Relaxed crystal structures

Li2(OH)Cl (Pnma), relaxed in r2SCAN:
{"group": "Pnma", "cell": {"a": 9.606, "b": 5.406, "c": 5.679}, "sites": [["Li", "8d", 0.1199, 0.0001, 0.0628], ["O", "4c", 0.4796, 0.25, 0.388], ["H", "4c", 0.4464, 0.25, 0.2276], ["Cl", "4c", 0.2974, 0.25, 0.8834]]}

Li3Be2As2Cl (I4/mmm), relaxed in r2SCAN:
{"group": "I4/mmm", "cell": {"a": 3.724, "c": 17.616}, "sites": [["Cl", "2a", 0, 0, 0], ["Li", "2b", 0, 0, 0.5], ["Li", "4e", 0, 0, 0.1339], ["As", "4e", 0, 0, 0.3295], ["Be", "4d", 0, 0.5, 0.25]]}

Li3Ni2As2Cl (I4/mmm), relaxed in r2SCAN:
{"group": "I4/mmm", "cell": {"a": 3.853, "c": 16.889}, "sites": [["Cl", "2a", 0, 0, 0], ["Li", "2b", 0, 0, 0.5], ["Li", "4e", 0, 0, 0.1398], ["As", "4e", 0, 0, 0.329], ["Ni", "4d", 0, 0.5, 0.25]]}

Li3Co2As2Cl (I4/mmm), no spin, relaxed in r2SCAN:
{"group": "I4/mmm", "cell": {"a": 3.723, "c": 17.334}, "sites": [["Cl", "2a", 0, 0, 0], ["Li", "2b", 0, 0, 0.5], ["Li", "4e", 0, 0, 0.1372], ["As", "4e", 0, 0, 0.3302], ["Co", "4d", 0, 0.5, 0.25]]}

Li2Cu5AsCl (P4/nmm), relaxed in r2SCAN:
{"group": "P4/nmm", "origin": 2, "cell": {"a": 3.717, "c": 18.274}, "sites": [["Cu", "2a", 0.75, 0.25, 0], ["Cu", "2c", 0.25, 0.25, 0.0927], ["Cu", "2c", 0.25, 0.25, 0.9099], ["Cu", "4f", 0.75, 0.25, 0.1853], ["As", "2c", 0.25, 0.25, 0.2699], ["Li", "2c", 0.25, 0.25, 0.6991], ["Cl", "2c", 0.25, 0.25, 0.5676], ["Li", "2c", 0.25, 0.25, 0.4285]]}

Li5Cu14Au4As2Cl3 (P4/mmm), relaxed in r2SCAN:
{"group": "P4/mmm", "cell": {"a": 3.744, "c": 28.942}, "sites": [["Cu", "2f", 0, 0.5, 0], ["Au", "2g", 0, 0, 0.0643], ["Cu", "2h", 0.5, 0.5, 0.0649], ["Cu", "4i", 0, 0.5, 0.1287], ["Au", "2g", 0, 0, 0.1925], ["Cu", "2h", 0.5, 0.5, 0.1944], ["Cu", "4i", 0, 0.5, 0.259], ["As", "2h", 0.5, 0.5, 0.3119], ["Li", "2g", 0, 0, 0.3313], ["Cl", "2g", 0, 0, 0.4139], ["Li", "2h", 0.5, 0.5, 0.4121], ["Li", "1b", 0, 0, 0.5], ["Cl", "1d", 0.5, 0.5, 0.5]]}

Li2Cu4AuAsCl (P4/nmm), relaxed in r2SCAN:
{"group": "P4/nmm", "origin": 2, "cell": {"a": 3.77, "c": 18.809}, "sites": [["Cu", "2a", 0.75, 0.25, 0], ["Cu", "2c", 0.25, 0.25, 0.0992], ["Au", "2c", 0.25, 0.25, 0.9035], ["Cu", "4f", 0.75, 0.25, 0.1975], ["As", "2c", 0.25, 0.25, 0.2781], ["Li", "2c", 0.25, 0.25, 0.6921], ["Cl", "2c", 0.25, 0.25, 0.5651], ["Li", "2c", 0.25, 0.25, 0.4309]]}

Li2Cu4AlAsCl (P4/nmm), relaxed in r2SCAN:
{"group": "P4/nmm", "origin": 2, "cell": {"a": 3.845, "c": 17.706}, "sites": [["Cu", "2a", 0.75, 0.25, 0], ["Cu", "2c", 0.25, 0.25, 0.0928], ["Al", "2c", 0.25, 0.25, 0.9089], ["Cu", "4f", 0.75, 0.25, 0.1855], ["As", "2c", 0.25, 0.25, 0.2679], ["Li", "2c", 0.25, 0.25, 0.7035], ["Cl", "2c", 0.25, 0.25, 0.5688], ["Li", "2c", 0.25, 0.25, 0.4284]]}

Li4Cu9AlAs2Cl2 (P4mm), relaxed in r2SCAN:
{"group": "P4mm", "cell": {"a": 3.744, "c": 18.21}, "sites": [["Cu", "2c", 0.5, 0, 0], ["Cu", "1a", 0, 0, 0.0961], ["Al", "1b", 0.5, 0.5, 0.0934], ["Cu", "2c", 0.5, 0, 0.1909], ["As", "1a", 0, 0, 0.2753], ["Li", "1b", 0.5, 0.5, 0.3052], ["Cl", "1b", 0.5, 0.5, 0.4366], ["Li", "1a", 0, 0, 0.4345], ["Cu", "1b", 0.5, 0.5, 0.9082], ["Cu", "1a", 0, 0, 0.9102], ["Cu", "2c", 0.5, 0, 0.817], ["As", "1b", 0.5, 0.5, 0.7334], ["Li", "1a", 0, 0, 0.7043], ["Cl", "1a", 0, 0, 0.572], ["Li", "1b", 0.5, 0.5, 0.5765]]}

Li4Cu5AuAs2Cl2 (I4/mmm), relaxed in r2SCAN:
{"group": "I4/mmm", "cell": {"a": 3.869, "c": 29.25}, "sites": [["Au", "2a", 0, 0, 0], ["Cu", "2b", 0, 0, 0.5], ["Cu", "8g", 0, 0.5, 0.0613], ["Li", "4e", 0, 0, 0.1281], ["Cl", "4e", 0, 0, 0.2088], ["Li", "4e", 0, 0, 0.2937], ["As", "4e", 0, 0, 0.3903]]}

Li6Cu5AuAs2OCl2 (P4/mmm), relaxed in r2SCAN:
{"group": "P4/mmm", "cell": {"a": 3.908, "c": 15.824}, "sites": [["Au", "1a", 0, 0, 0], ["Cu", "1c", 0.5, 0.5, 0], ["Cu", "4i", 0, 0.5, 0.111], ["As", "2h", 0.5, 0.5, 0.199], ["Li", "2g", 0, 0, 0.2316], ["Cl", "2g", 0, 0, 0.3815], ["Li", "2h", 0.5, 0.5, 0.3805], ["O", "1d", 0.5, 0.5, 0.5], ["Li", "2e", 0, 0.5, 0.5]]}

Li6Cu5AuAs2OCl2 (P4/mmm), relaxed in SCAN:
{"group": "P4/mmm", "cell": {"a": 3.893, "c": 15.74}, "sites": [["Au", "1a", 0, 0, 0], ["Cu", "1c", 0.5, 0.5, 0], ["Cu", "4i", 0, 0.5, 0.1107], ["As", "2h", 0.5, 0.5, 0.1982], ["Li", "2g", 0, 0, 0.2305], ["Cl", "2g", 0, 0, 0.3809], ["Li", "2h", 0.5, 0.5, 0.3801], ["O", "1d", 0.5, 0.5, 0.5], ["Li", "2e", 0, 0.5, 0.5]]}

Li9Be2As2O2Cl3 (I4/mmm), relaxed in SCAN:
{"group": "I4/mmm", "cell": {"a": 3.787, "c": 32.78}, "sites": [["Cl", "2a", 0, 0, 0], ["Li", "2b", 0, 0, 0.5], ["O", "4e", 0, 0, 0.4407], ["Li", "8g", 0, 0.5, 0.0593], ["Cl", "4e", 0, 0, 0.1174], ["Li", "4e", 0, 0, 0.3821], ["Li", "4e", 0, 0, 0.1893], ["As", "4e", 0, 0, 0.292], ["Be", "4d", 0, 0.5, 0.25]]}

Li6Cu5AuAs2OCl2 (P4/mmm), no spin, relaxed in r2SCAN:
{"group": "P4/mmm", "cell": {"a": 3.905, "c": 15.836}, "sites": [["Au", "1a", 0, 0, 0], ["Cu", "1c", 0.5, 0.5, 0], ["Cu", "4i", 0, 0.5, 0.1111], ["As", "2h", 0.5, 0.5, 0.1991], ["Li", "2g", 0, 0, 0.2318], ["Cl", "2g", 0, 0, 0.3815], ["Li", "2h", 0.5, 0.5, 0.3806], ["O", "1d", 0.5, 0.5, 0.5], ["Li", "2e", 0, 0.5, 0.5]]}
